Relaxed point defects in In3AlO6 (R-3)

Each is one defect in a periodic cell, named by the atoms that it adds and removes. Nearby atoms may have rearranged, and its site needn't be the most stable one. Unless it was free, the lattice is the bulk crystal's, which may come from another functional.

One interstitial In atom (Al8In25O48, charge +2, atomic moments summing to 0.7 μB), loosely relaxed in r2SCAN:
81
Lattice="0 0 -10.4597 -8.8505 5.1098 -3.4866 8.8505 5.1098 -3.4866" pbc="T T T"
O 0.627 8.87 -16.116
In -1.641 8.203 -15.402
O 2.865 7.829 -14.691
O -1.014 8.85 -13.255
O 3.726 4.052 -13.214
O 0.571 3.714 -12.787
O -1.465 5.334 -12.819
O 0.928 6.339 -12.815
In -3.53 5.664 -12.709
O 7.368 5.245 -12.629
In 5.203 5.596 -12.603
In 2.285 7.965 -12.632
In -6.289 4.7 -11.919
In -1.369 3.403 -11.848
In 2.154 4.798 -11.785
In -0.781 7.119 -11.762
O -5.294 6.492 -11.723
O 3.497 6.465 -11.625
O -2.887 7.475 -11.636
O -3.459 3.903 -11.255
O 2.745 2.732 -11.16
O 5.342 3.829 -11.205
O 0.686 8.696 -11.134
In 8.846 5.111 -10.984
Al 4.414 7.667 -10.484
Al 0 0.001 -10.428
O -0.989 3.965 -9.85
O -7.175 4.917 -9.753
O 1.649 4.971 -9.728
O -0.634 6.7 -9.708
O 5.029 6.25 -9.326
O -3.884 6.285 -9.332
O 2.933 7.872 -9.3
In -3.137 4.332 -9.225
O 0.859 1.219 -9.142
In 2.247 2.92 -9.115
In 5.759 4.26 -9.147
In 0.835 8.187 -9.059
Al 0.025 5.21 -8.741
In -0.923 2.434 -8.431
In -2.259 7.334 -8.361
Al -8.838 5.111 -8.297
In -5.77 5.986 -8.273
In 3.079 5.959 -8.298
O -2.974 2.391 -8.24
O -5.028 3.984 -8.15
O 3.852 3.963 -8.14
O -0.926 9.012 -8.043
O -1.647 5.271 -7.769
O 0.648 3.683 -7.72
O 7.201 5.281 -7.653
O 0.996 6.48 -7.674
Al 4.435 2.569 -6.998
O -2.934 7.38 -6.362
O -0.673 1.566 -6.281
O -5.481 6.321 -6.219
O 3.481 6.313 -6.24
O 2.902 2.745 -5.841
O -3.497 3.715 -5.846
O 5.354 3.75 -5.817
In 0.814 3.109 -5.661
In -2.178 5.337 -5.738
In 6.676 5.406 -5.576
In 1.406 6.819 -5.629
Al 4.501 7.6 -5.254
In -5.217 4.597 -4.873
In -2.289 2.23 -4.792
In 3.624 4.578 -4.812
O -0.579 6.448 -4.755
O -0.932 3.875 -4.662
O 1.509 4.907 -4.652
O -7.339 4.912 -4.556
O -3.737 6.158 -4.281
O 0.979 1.358 -4.161
O 5.115 6.122 -4.188
Al 0.008 5.099 -3.511
O -4.923 3.991 -2.874
O -2.731 2.311 -2.737
In 1.346 1.74 -2.086
Al 4.331 2.526 -1.767
O -0.582 1.409 -1.07

O in place of one Al atom (Al7In24O49, charge +1), loosely relaxed in r2SCAN:
80
Lattice="0 0 -10.4597 -8.8505 5.1098 -3.4866 8.8505 5.1098 -3.4866" pbc="T T T"
O 0.651 8.699 -16.098
Al 4.439 7.653 -15.648
In -1.285 8.5 -15.328
O 2.88 7.816 -14.62
O 3.733 4.076 -13.222
O -0.991 8.892 -13.227
O -1.526 5.358 -12.804
O 0.91 6.275 -12.783
O 0.502 3.64 -12.725
O 7.306 5.386 -12.697
In -3.65 5.654 -12.652
In 5.167 5.637 -12.615
In 2.233 7.984 -12.617
Al 0.001 10.204 -12.213
In -1.419 3.522 -11.771
In -6.684 4.731 -11.821
In 2.147 4.8 -11.784
In -0.818 7.181 -11.787
O -5.416 6.464 -11.674
O -2.958 7.465 -11.652
O 3.47 6.467 -11.6
O 2.821 2.764 -11.204
O -3.458 3.906 -11.188
O 5.448 3.915 -11.24
O 0.657 8.701 -11.194
O -0.132 0.452 -10.546
Al 4.403 7.663 -10.44
O -0.996 3.753 -9.735
O -7.215 4.921 -9.747
O 1.62 4.926 -9.738
O -0.655 6.599 -9.75
O -3.871 6.246 -9.34
O 4.997 6.274 -9.27
O 2.91 7.869 -9.273
O 0.898 1.273 -9.249
In 2.272 2.935 -9.152
In 5.799 4.286 -9.168
In -3.096 4.272 -9.125
In 0.788 8.233 -9.091
Al -0.004 5.126 -8.73
In -5.8 5.924 -8.354
In 3.046 5.959 -8.286
In -2.269 7.309 -8.339
O -1.019 9.019 -8.317
In -0.849 2.093 -8.235
O 3.855 3.972 -8.166
O -2.958 2.347 -8.136
O -5.011 3.95 -8.122
O 0.654 3.597 -7.711
O -1.656 5.267 -7.727
O 7.202 5.291 -7.712
O 0.972 6.434 -7.697
Al 4.394 2.551 -6.999
O -5.31 6.386 -6.327
O -2.742 7.51 -6.273
O -0.663 1.508 -6.229
O 3.483 6.323 -6.229
O 2.894 2.746 -5.839
O -3.482 3.745 -5.799
O 5.278 3.715 -5.819
In 6.589 5.35 -5.696
In -2.17 5.438 -5.668
In 0.799 3.053 -5.647
In 1.391 6.786 -5.62
Al -4.373 7.686 -5.272
In -2.241 2.225 -4.795
In -5.19 4.603 -4.832
In 3.596 4.577 -4.816
O -7.257 4.998 -4.822
O -0.604 6.463 -4.666
O -0.929 3.889 -4.649
O 1.494 4.874 -4.629
O 0.979 1.324 -4.218
O 5.131 6.12 -4.213
O -3.768 6.178 -4.245
Al -0.031 5.109 -3.502
O -5.037 4.041 -2.775
O -2.663 2.327 -2.671
In 1.521 1.773 -2.235
O -0.51 1.343 -0.927

O in place of one Al atom (Al7In24O49, charge -1), loosely relaxed in r2SCAN:
80
Lattice="0 0 -10.4597 -8.8505 5.1098 -3.4866 8.8505 5.1098 -3.4866" pbc="T T T"
O 0.585 8.812 -16.312
Al 4.433 7.659 -15.671
Al -4.407 7.651 -15.645
In -1.37 8.475 -15.408
O 2.794 7.867 -14.665
O -3.729 6.157 -14.637
Al -0.003 5.109 -13.908
O -0.744 8.799 -13.365
O 0.04 10.089 -13.281
O -5.059 4.062 -13.227
O 3.793 4.053 -13.176
O 7.345 5.33 -12.782
O 0.945 6.263 -12.808
O 0.562 3.726 -12.691
O -1.478 5.354 -12.701
In -3.579 5.631 -12.599
In 5.224 5.627 -12.608
In 2.227 7.933 -12.587
In -6.637 4.77 -11.928
In -1.379 3.39 -11.772
In 2.177 4.785 -11.758
In -0.745 7.148 -11.68
O -5.334 6.448 -11.629
O 3.492 6.457 -11.616
O -2.876 7.489 -11.632
O -3.461 3.897 -11.171
O 2.819 2.752 -11.14
O 5.486 3.869 -11.149
O 0.807 8.422 -11.105
Al -0.009 0.028 -10.475
O -7.317 4.802 -9.873
O -0.989 3.797 -9.718
O 1.636 4.958 -9.723
O -0.716 6.586 -9.645
O 0.917 1.211 -9.284
O -3.878 6.259 -9.276
O 4.95 6.269 -9.342
O 2.949 7.885 -9.226
In 2.246 2.898 -9.094
In -3.088 4.302 -9.124
In 5.807 4.318 -9.102
In 0.826 8.162 -9.075
Al 0.003 5.11 -8.681
In -0.84 2.106 -8.332
In 3.072 5.942 -8.289
In -2.259 7.323 -8.283
O -3.004 2.379 -8.218
O -5.069 3.997 -8.157
In -5.836 5.989 -8.227
O 3.861 3.947 -8.137
O -0.932 9.021 -8.121
O 0.719 3.639 -7.71
O -1.649 5.267 -7.662
O 6.919 5.288 -7.659
O 0.985 6.437 -7.673
Al -4.443 2.569 -6.968
Al 4.426 2.559 -6.961
O -0.904 1.941 -6.313
O -5.348 6.33 -6.18
O 3.447 6.333 -6.227
O -2.794 7.462 -6.238
O 2.916 2.758 -5.854
O -3.511 3.762 -5.815
O 5.33 3.712 -5.739
In 0.753 3.047 -5.62
In -2.162 5.389 -5.613
In 6.639 5.424 -5.637
In 1.379 6.809 -5.618
In -2.268 2.206 -4.774
In -5.215 4.611 -4.814
In 3.593 4.564 -4.795
O -0.568 6.519 -4.66
O -7.341 4.937 -4.631
O 1.494 4.892 -4.641
O -0.968 3.952 -4.524
O 1.136 1.559 -4.16
O 5.059 6.139 -4.204
O -2.796 2.416 -2.71
In 1.378 1.752 -2.132
O -0.594 1.401 -1.168

O in place of one Al atom (Al7In24O49, charge -3), loosely relaxed in r2SCAN:
80
Lattice="0 0 -10.4597 -8.8505 5.1098 -3.4866 8.8505 5.1098 -3.4866" pbc="T T T"
O 0.558 8.811 -16.305
Al 4.375 7.679 -15.655
Al -4.41 7.667 -15.634
In -1.38 8.465 -15.283
O 2.724 7.847 -14.686
O -3.725 6.161 -14.614
O 5.01 6.153 -14.649
O -1.143 8.6 -13.276
O -5.105 4.083 -13.2
O 7.325 5.286 -12.799
O 0.95 6.264 -12.848
O 0.541 3.726 -12.665
O -1.498 5.328 -12.724
In -3.594 5.647 -12.572
In 5.196 5.6 -12.607
In 2.222 7.99 -12.584
In -6.71 4.832 -11.894
In -1.414 3.396 -11.776
In 2.161 4.806 -11.774
In -0.779 7.193 -11.769
O -5.353 6.495 -11.69
O 3.467 6.471 -11.624
O -2.934 7.436 -11.518
O 2.796 2.763 -11.151
O 5.351 3.913 -11.197
O -3.505 3.903 -11.144
O 0.805 8.439 -11.129
Al 4.421 7.655 -10.445
O -1.015 3.79 -9.724
O -6.624 4.948 -9.724
O 1.628 4.953 -9.73
O -0.71 6.577 -9.685
O 0.887 1.259 -9.453
O 4.943 6.243 -9.346
O -3.861 6.26 -9.233
O 2.948 7.864 -9.204
In 2.243 2.902 -9.098
In -3.101 4.282 -9.095
In 5.87 4.281 -9.114
In 0.819 8.136 -9.115
Al -0.01 5.096 -8.698
In -0.826 2.048 -8.351
In 3.076 5.923 -8.291
In -2.246 7.317 -8.278
O -3 2.337 -8.238
O -0.935 9.003 -8.15
O 3.871 3.96 -8.132
In -5.755 6.026 -8.141
O -4.993 3.97 -8.039
O 0.699 3.611 -7.73
O -1.643 5.263 -7.66
O 0.975 6.422 -7.687
O 6.894 5.307 -7.604
Al 4.414 2.554 -6.949
O 0.994 0.574 -6.731
O -1.028 1.918 -6.347
O 3.43 6.338 -6.234
O -2.784 7.454 -6.218
O -5.328 6.319 -6.117
O 2.928 2.765 -5.846
O -3.514 3.743 -5.767
In 0.739 2.843 -5.673
O 5.309 3.715 -5.693
In -2.159 5.369 -5.602
In 6.581 5.428 -5.607
In 1.352 6.794 -5.627
In -5.222 4.595 -4.787
In 3.54 4.563 -4.807
In -2.293 2.188 -4.749
O 1.46 4.838 -4.686
O -7.363 4.904 -4.66
O -0.56 6.465 -4.699
O -0.965 3.895 -4.525
O 1.165 1.547 -4.081
Al 0 5.072 -3.476
Al 8.808 5.101 -3.522
O 3.735 4.037 -2.755
O -2.856 2.442 -2.691
In 1.36 1.755 -2.07
O -0.652 1.385 -1.186

O in place of one Al atom (Al7In24O49, charge -5), loosely relaxed in r2SCAN:
80
Lattice="0 0 -10.4597 -8.8505 5.1098 -3.4866 8.8505 5.1098 -3.4866" pbc="T T T"
O 0.522 8.67 -16.142
In -1.353 8.416 -15.253
O 2.75 7.86 -14.681
Al 0.031 5.041 -13.868
O -5.179 4.065 -13.224
O 3.96 4.076 -13.155
O -0.836 8.762 -13.16
In 5.39 5.841 -12.812
O 0.983 6.32 -12.76
O 0.761 3.785 -12.707
O -1.46 5.227 -12.708
In -3.595 5.582 -12.615
In 2.262 8.021 -12.635
In -6.807 4.793 -11.925
In 2.339 4.786 -11.79
In -0.748 7.137 -11.752
In -1.383 3.24 -11.73
O 6.961 5.26 -11.653
O 3.612 6.494 -11.7
O -5.284 6.442 -11.623
O -2.867 7.419 -11.595
O 2.822 2.689 -11.192
O -3.496 3.883 -11.207
O 0.748 8.739 -11.146
O 5.404 3.361 -10.935
O -1.731 1.5 -10.465
Al -4.365 7.686 -10.498
O -0.912 3.976 -9.785
O -7.185 4.916 -9.796
O 1.736 4.938 -9.742
O -0.591 6.654 -9.731
O 5.029 6.246 -9.328
O -3.814 6.281 -9.293
O 2.946 7.818 -9.348
O 1.017 1.325 -9.198
In -2.99 4.32 -9.19
In 5.906 4.286 -9.213
In 2.32 2.895 -9.114
In 0.783 8.299 -9.022
Al -8.809 5.086 -8.725
Al 0.043 5.153 -8.729
In -0.812 1.949 -8.484
In -5.755 5.937 -8.35
In 3.093 5.951 -8.329
In -2.24 7.348 -8.293
O -4.988 3.979 -8.153
O 3.909 3.96 -8.158
O -1.013 8.969 -8.201
O -2.876 2.557 -8.112
O 7.195 5.186 -7.753
O 0.648 3.664 -7.704
O -1.608 5.335 -7.695
O 0.976 6.453 -7.721
Al -4.35 2.557 -6.99
O 3.306 6.317 -6.294
O -5.305 6.39 -6.312
O -0.616 1.522 -6.208
O -2.748 7.407 -6.223
O 2.943 2.758 -5.874
O -3.455 3.693 -5.783
O 5.328 3.777 -5.793
In 0.797 3.023 -5.697
In -2.139 5.35 -5.642
In 1.319 6.778 -5.626
In 6.725 5.469 -5.438
Al 4.301 7.666 -5.28
Al -4.373 7.585 -5.196
In -5.2 4.531 -4.857
In 3.582 4.526 -4.797
O -7.2 4.936 -4.803
In -2.175 2.133 -4.699
O -0.902 3.854 -4.599
O 1.497 4.842 -4.64
O -0.595 6.392 -4.589
O 1.126 1.312 -4.314
O 4.767 6.146 -4.298
O -3.743 5.947 -4.238
O -3.058 2.341 -2.825
O -0.621 1.683 -2.409
In 1.416 1.7 -2.181

O in place of one Al atom (Al7In24O49, charge -2, atomic moments summing to 0.9 μB), loosely relaxed in r2SCAN:
80
Lattice="0 0 -10.4597 -8.8505 5.1098 -3.4866 8.8505 5.1098 -3.4866" pbc="T T T"
O 0.568 8.807 -16.279
Al 4.408 7.67 -15.652
Al -4.418 7.663 -15.637
In -1.392 8.458 -15.276
O 2.747 7.89 -14.663
O -3.733 6.155 -14.622
O 5.023 6.153 -14.637
O -1.116 8.628 -13.274
O 3.735 4.034 -13.208
O -5.066 4.059 -13.223
O 7.333 5.292 -12.78
O 0.947 6.253 -12.836
O 0.539 3.717 -12.686
O -1.497 5.326 -12.735
In -3.585 5.648 -12.578
In 5.204 5.593 -12.592
In 2.218 7.945 -12.585
In -6.653 4.782 -11.958
In -1.401 3.396 -11.774
In 2.16 4.785 -11.769
In -0.782 7.201 -11.771
O -5.366 6.456 -11.655
O 3.477 6.456 -11.617
O -2.94 7.433 -11.529
O 5.349 3.904 -11.189
O 2.787 2.743 -11.149
O -3.492 3.905 -11.149
O 0.818 8.444 -11.136
Al 4.411 7.656 -10.451
O -1.007 3.784 -9.723
O 1.629 4.938 -9.722
O -6.917 4.997 -9.739
O -0.707 6.583 -9.691
O 0.911 1.225 -9.395
O 4.953 6.248 -9.337
O -3.878 6.257 -9.233
O 2.952 7.865 -9.218
In 2.247 2.897 -9.094
In -3.1 4.287 -9.105
In 5.874 4.281 -9.114
In 0.822 8.136 -9.116
Al -0.009 5.101 -8.701
In -0.835 2.058 -8.358
In 3.082 5.923 -8.287
In -2.245 7.318 -8.28
O -2.988 2.353 -8.21
In -5.769 6.028 -8.163
O 3.865 3.949 -8.133
O -5.044 3.971 -8.108
O -0.924 8.998 -8.135
O 0.672 3.601 -7.715
O -1.648 5.264 -7.671
O 0.982 6.418 -7.688
O 6.897 5.302 -7.598
Al 4.418 2.557 -6.945
O 0.915 0.746 -6.755
O -0.957 1.793 -6.32
O 3.429 6.345 -6.217
O -2.785 7.459 -6.22
O -5.335 6.313 -6.136
O 2.925 2.774 -5.846
O -3.504 3.741 -5.797
O 5.32 3.714 -5.698
In 0.75 2.957 -5.639
In -2.171 5.384 -5.616
In 6.606 5.422 -5.596
In 1.352 6.794 -5.631
In -5.216 4.594 -4.805
In 3.564 4.567 -4.797
In -2.293 2.179 -4.743
O 1.473 4.86 -4.667
O -0.561 6.462 -4.701
O -0.966 3.892 -4.56
O -7.354 4.899 -4.642
O 1.161 1.569 -4.108
Al -0.01 5.079 -3.471
Al 8.817 5.095 -3.507
O -2.829 2.43 -2.686
In 1.358 1.741 -2.088
O -0.629 1.385 -1.16

O in place of one Al atom (Al7In24O49, charge -4, atomic moments summing to 0.9 μB), loosely relaxed in r2SCAN:
80
Lattice="0 0 -10.4597 -8.8505 5.1098 -3.4866 8.8505 5.1098 -3.4866" pbc="T T T"
O 0.564 8.661 -16.153
In -1.318 8.428 -15.273
O 2.789 7.861 -14.673
Al 0.027 5.063 -13.889
O 3.874 4.046 -13.193
O -0.9 8.791 -13.158
O 0.968 6.323 -12.77
O 0.717 3.765 -12.737
O -1.466 5.266 -12.724
In 5.313 5.679 -12.703
In -3.602 5.579 -12.608
In 2.253 8.021 -12.643
In -6.792 4.798 -11.934
O 7.098 5.286 -11.855
In -1.36 3.318 -11.776
In 2.28 4.78 -11.784
O 3.57 6.469 -11.687
In -0.752 7.15 -11.742
O -5.291 6.433 -11.619
O -2.885 7.426 -11.602
O 2.835 2.704 -11.187
O -3.463 3.878 -11.207
O 0.724 8.738 -11.151
O 5.36 3.588 -11.047
O -1.637 1.517 -10.581
Al -4.394 7.663 -10.483
O -0.92 3.963 -9.777
O -7.211 4.923 -9.786
O 1.719 4.93 -9.735
O -0.592 6.647 -9.725
O 5.027 6.235 -9.348
O -3.832 6.27 -9.288
O 2.952 7.811 -9.347
O 1.028 1.33 -9.217
In -3.007 4.31 -9.182
In 5.868 4.255 -9.178
In 2.314 2.901 -9.108
In 0.779 8.313 -9.007
Al -8.829 5.097 -8.717
Al 0.038 5.155 -8.723
In -0.78 2.007 -8.485
In -5.791 5.93 -8.338
In 3.083 5.955 -8.325
In -2.25 7.332 -8.296
O -2.906 2.492 -8.178
O -5.001 3.97 -8.158
O -1.039 8.961 -8.217
O 3.896 3.958 -8.147
O 0.64 3.664 -7.692
O 7.189 5.231 -7.727
O -1.62 5.325 -7.692
O 0.992 6.446 -7.711
Al -4.379 2.547 -7.016
O 3.372 6.312 -6.275
O -5.291 6.371 -6.309
O -0.638 1.526 -6.216
O -2.748 7.432 -6.219
O 2.917 2.742 -5.86
O -3.451 3.703 -5.819
O 5.298 3.758 -5.803
In 0.781 3.023 -5.681
In -2.139 5.377 -5.641
In 1.359 6.781 -5.627
In 6.673 5.423 -5.521
Al -4.373 7.606 -5.205
Al 4.358 7.658 -5.247
In -2.223 2.152 -4.772
In -5.168 4.524 -4.848
In 3.578 4.54 -4.807
O -7.159 4.908 -4.766
O 1.491 4.855 -4.653
O -0.922 3.854 -4.585
O -0.59 6.409 -4.603
O 1.07 1.322 -4.26
O -3.733 6.019 -4.225
O 4.847 6.125 -4.235
O -2.96 2.324 -2.802
O -5.115 4.046 -2.765
O -0.531 1.55 -2.069
In 1.489 1.686 -2.131

O in place of one In atom (Al8In23O49, charge +1, atomic moments summing to 1.8 μB), loosely relaxed in r2SCAN:
80
Lattice="0 0 -10.4597 -8.8505 5.1098 -3.4866 8.8505 5.1098 -3.4866" pbc="T T T"
O 0.573 8.795 -16.265
Al 4.414 7.665 -15.656
In -1.349 8.483 -15.257
O 2.787 7.85 -14.667
O -5.072 4.055 -13.206
O 3.749 4.053 -13.222
O -0.944 8.913 -13.189
O 7.306 5.202 -12.858
O 0.577 3.708 -12.809
O -1.506 5.304 -12.799
O 0.956 6.3 -12.761
In 5.255 5.53 -12.647
In -3.628 5.616 -12.615
In 2.323 7.95 -12.621
Al 0.066 10.064 -12.094
In -1.356 3.39 -11.769
In -6.688 4.79 -11.784
In 2.189 4.773 -11.784
In -0.799 7.109 -11.772
O -5.341 6.454 -11.613
O 3.621 6.465 -11.621
O -2.907 7.467 -11.64
O 2.769 2.731 -11.209
O -3.442 3.87 -11.158
O 5.415 3.863 -11.176
O 0.723 8.658 -11.142
Al -0.006 0.062 -10.423
Al 4.358 7.667 -10.355
O -0.961 4.043 -9.831
O -7.2 4.888 -9.69
O 1.663 4.961 -9.748
O -0.666 6.694 -9.699
O 1.01 1.13 -9.336
O -3.855 6.294 -9.287
O 2.897 7.864 -9.256
In 2.183 2.843 -9.155
O 4.983 6.276 -9.249
In -2.967 4.341 -9.144
In 5.793 4.282 -9.131
In 0.796 8.178 -9.072
Al -0.002 5.151 -8.728
In -5.777 5.937 -8.351
In 3.037 5.9 -8.279
In -2.275 7.383 -8.278
O -4.858 3.894 -8.159
O 3.84 3.933 -8.179
O -0.944 9.052 -8.134
O -2.719 2.293 -8.042
O -1.325 1.954 -7.843
O 7.262 5.376 -7.758
O 0.713 3.702 -7.728
O -1.645 5.329 -7.687
O 0.97 6.43 -7.69
Al 4.419 2.565 -7
O -1.038 1.696 -6.514
O -5.474 6.328 -6.295
O 3.44 6.337 -6.236
O -2.825 7.477 -6.238
O 2.907 2.768 -5.828
O -3.539 3.764 -5.78
O 5.346 3.782 -5.836
In 0.798 3.115 -5.714
In -2.198 5.443 -5.648
In 6.678 5.439 -5.645
In 1.367 6.84 -5.637
In -5.28 4.626 -4.782
In 3.608 4.602 -4.826
In -2.363 2.295 -4.712
O -0.936 3.879 -4.69
O -7.38 4.92 -4.687
O 1.488 4.91 -4.672
O -0.59 6.494 -4.645
O 0.872 1.369 -4.369
O -3.807 6.146 -4.229
O 5.068 6.144 -4.198
Al 0.001 5.098 -3.494
O -2.808 2.362 -2.7
In 1.333 1.729 -2.227
Al 4.402 2.545 -1.742
O -0.573 1.422 -1.193

O in place of one In atom (Al8In23O49, charge -1), loosely relaxed in r2SCAN:
80
Lattice="0 0 -10.4597 -8.8505 5.1098 -3.4866 8.8505 5.1098 -3.4866" pbc="T T T"
O 0.582 8.778 -16.286
Al -4.445 7.651 -15.679
Al 4.413 7.658 -15.67
In -1.354 8.501 -15.275
O 2.78 7.85 -14.682
O 3.774 4.057 -13.22
O -0.96 8.877 -13.188
O 7.295 5.148 -12.871
O 0.585 3.707 -12.802
O -1.507 5.298 -12.8
O 0.954 6.294 -12.772
In -3.629 5.606 -12.606
In 5.318 5.551 -12.644
In 2.309 7.955 -12.634
Al 0.045 10.08 -12.135
In -6.706 4.796 -11.811
In 2.213 4.772 -11.795
In -0.796 7.102 -11.769
In -1.347 3.395 -11.735
O 3.615 6.469 -11.654
O -5.337 6.444 -11.603
O -2.907 7.455 -11.634
O 2.771 2.73 -11.206
O 5.398 3.841 -11.162
O -3.463 3.861 -11.163
O 0.727 8.661 -11.174
Al -0.035 0.07 -10.398
Al 4.39 7.657 -10.383
O -0.981 4.006 -9.81
O 1.655 4.975 -9.788
O -7.216 4.894 -9.716
O -0.664 6.686 -9.714
O 1.018 1.12 -9.347
O -3.838 6.273 -9.285
O 2.91 7.86 -9.282
O 4.968 6.264 -9.229
In 2.12 2.843 -9.124
In -2.953 4.301 -9.126
In 5.79 4.276 -9.132
In 0.796 8.182 -9.097
Al 0.008 5.109 -8.715
In -5.781 5.933 -8.347
In 3.004 5.878 -8.29
In -2.251 7.37 -8.288
O -4.903 3.918 -8.166
O 3.849 3.919 -8.189
O -0.938 9.048 -8.18
O -2.811 2.264 -8.01
O -1.365 2.365 -7.661
O 0.869 3.817 -7.673
O -1.625 5.344 -7.674
O 7.255 5.336 -7.74
O 0.973 6.492 -7.719
Al 4.417 2.552 -6.995
O -1.036 1.657 -6.422
O -5.461 6.328 -6.288
O 3.438 6.325 -6.248
O -2.834 7.45 -6.24
O 2.919 2.748 -5.802
In 0.769 3.101 -5.771
O -3.53 3.766 -5.786
O 5.339 3.773 -5.834
In 1.358 6.823 -5.662
In -2.188 5.44 -5.642
In 6.676 5.437 -5.635
In -5.282 4.613 -4.795
In 3.6 4.592 -4.82
In -2.328 2.278 -4.733
O -0.93 3.902 -4.672
O -7.376 4.917 -4.712
O 1.492 4.908 -4.665
O -0.586 6.504 -4.642
O 0.886 1.354 -4.355
O -3.805 6.132 -4.219
O 5.055 6.147 -4.215
Al 0.006 5.092 -3.498
O -5.07 4.043 -2.759
O -2.796 2.365 -2.716
In 1.335 1.721 -2.21
O -0.578 1.418 -1.199

O in place of one In atom (Al8In23O49, charge -3), loosely relaxed in r2SCAN:
80
Lattice="0 0 -10.4597 -8.8505 5.1098 -3.4866 8.8505 5.1098 -3.4866" pbc="T T T"
O 0.586 8.792 -16.248
Al -4.421 7.664 -15.655
In -1.367 8.495 -15.245
O 2.792 7.85 -14.683
O -3.776 6.149 -14.644
O -5.094 4.05 -13.217
O 3.796 4.069 -13.203
O -0.974 8.858 -13.187
O 7.25 5.031 -12.955
O 0.6 3.716 -12.816
O -1.498 5.33 -12.839
O 0.952 6.304 -12.808
In -3.625 5.617 -12.604
In 5.34 5.641 -12.617
In 2.312 7.981 -12.629
In -1.356 3.403 -11.804
In -6.712 4.808 -11.788
In 2.203 4.789 -11.804
In -0.79 7.134 -11.787
O 3.543 6.474 -11.661
O -5.345 6.443 -11.604
O -2.921 7.443 -11.609
O 2.773 2.751 -11.176
O -3.454 3.886 -11.231
O 0.723 8.685 -11.221
O 5.386 3.836 -11.136
Al -0.046 0.062 -10.385
Al 4.372 7.627 -10.355
O -0.916 4.206 -9.981
O 1.68 5.02 -9.791
O -7.134 4.894 -9.698
O -0.652 6.763 -9.72
O 0.994 1.132 -9.332
O -3.834 6.277 -9.266
O 2.898 7.883 -9.281
In -2.912 4.343 -9.183
In 2.091 2.86 -9.109
In 5.775 4.277 -9.103
O 4.883 6.232 -9.071
In 0.808 8.243 -9.145
Al 0.019 5.17 -8.756
O -2.323 2.426 -8.714
Al -8.81 5.103 -8.689
In -5.753 5.911 -8.267
In 2.97 5.868 -8.25
In -2.229 7.398 -8.273
O 3.817 3.891 -8.155
O -0.912 9.067 -8.208
O -4.858 3.905 -8.14
O 0.867 3.886 -7.695
O 7.217 5.219 -7.664
O -1.594 5.37 -7.692
O 0.969 6.554 -7.723
O -2.872 1.856 -7.462
Al 4.399 2.542 -6.972
O -5.378 6.331 -6.214
O 3.421 6.325 -6.231
O -2.821 7.429 -6.228
O -0.555 1.46 -6.111
O 2.918 2.73 -5.776
In 0.768 3.025 -5.813
O -3.525 3.762 -5.751
O 5.323 3.763 -5.799
In -2.182 5.415 -5.652
In 1.357 6.835 -5.654
In 6.663 5.456 -5.633
In -2.187 2.176 -4.92
In -5.245 4.602 -4.78
In 3.597 4.592 -4.797
O -0.918 3.912 -4.69
O 1.496 4.895 -4.689
O -0.577 6.504 -4.668
O -7.35 4.92 -4.649
O 5.052 6.165 -4.239
O 1.06 1.249 -4.138
Al 0.012 5.089 -3.524
O -2.774 2.369 -2.802
In 1.372 1.727 -2.128
Al -4.425 2.555 -1.764
O -0.578 1.432 -1.169

O in place of one In atom (Al8In23O49, charge -5), loosely relaxed in r2SCAN:
80
Lattice="0 0 -10.4597 -8.8505 5.1098 -3.4866 8.8505 5.1098 -3.4866" pbc="T T T"
O 0.561 8.696 -16.312
In -1.357 8.467 -15.275
O 2.776 7.894 -14.691
Al 0.018 5.117 -13.885
O -5.094 4.107 -13.258
O -1.051 8.853 -13.2
O 7.282 5.094 -12.904
O -1.581 5.29 -12.876
O 0.51 3.661 -12.741
In 5.313 5.639 -12.661
In 2.173 7.922 -12.655
In -3.671 5.589 -12.629
O 0.748 6.35 -12.533
In 2.195 4.757 -11.952
In -1.416 3.363 -11.834
In -6.75 4.753 -11.824
O 3.464 6.407 -11.719
In -0.939 7.167 -11.739
O -5.401 6.406 -11.634
O -3.011 7.413 -11.635
O 2.769 2.724 -11.263
O -3.514 3.834 -11.22
O 5.393 3.809 -11.181
O 0.612 8.72 -11.191
Al -4.521 7.573 -10.465
Al 4.381 7.575 -10.486
O -1.105 4.158 -10.003
O -7.296 4.851 -9.757
O 1.642 4.955 -9.847
O -0.77 6.714 -9.728
O 1.047 1.028 -9.479
O -3.85 6.169 -9.294
O 4.939 6.214 -9.275
O 2.913 7.813 -9.324
In 2.07 2.822 -9.221
In 0.775 8.161 -9.173
In -3.004 4.15 -9.107
In 5.71 4.248 -9.149
Al -0.059 5.081 -8.831
Al 8.806 5.096 -8.684
In -5.853 5.831 -8.286
In -2.301 7.306 -8.304
O 3.794 3.84 -8.22
O -5.079 3.893 -8.151
In 2.915 5.806 -8.222
O -0.992 9.016 -8.211
O -3.034 2.305 -8.133
O 0.473 3.493 -8.066
O 0.859 6.523 -7.83
O 7.115 5.184 -7.669
O -1.649 5.273 -7.692
O 3.56 6.577 -6.38
O 1.902 4.756 -6.348
O -5.395 6.273 -6.247
O -2.771 7.379 -6.237
O -0.68 1.44 -6.123
In 0.73 3.012 -6.07
O 2.864 2.523 -5.803
O -3.489 3.711 -5.799
O 5.233 3.701 -5.82
In 1.398 6.695 -5.665
In -2.137 5.377 -5.635
In 6.587 5.405 -5.64
Al -4.408 7.622 -5.257
In -2.205 2.185 -4.885
In -5.259 4.535 -4.851
In 3.464 4.553 -4.882
O -0.777 3.921 -4.728
O -7.387 4.842 -4.741
O -0.549 6.477 -4.641
O 5.03 6.144 -4.288
O 0.97 1.221 -4.153
O -3.783 6.116 -4.233
O 1.759 5.247 -3.905
Al 8.783 5.094 -3.476
O -2.734 2.394 -2.823
O 3.913 3.976 -2.813
In 1.333 1.673 -2.161
Al -4.442 2.587 -1.787
O -0.625 1.368 -1.194
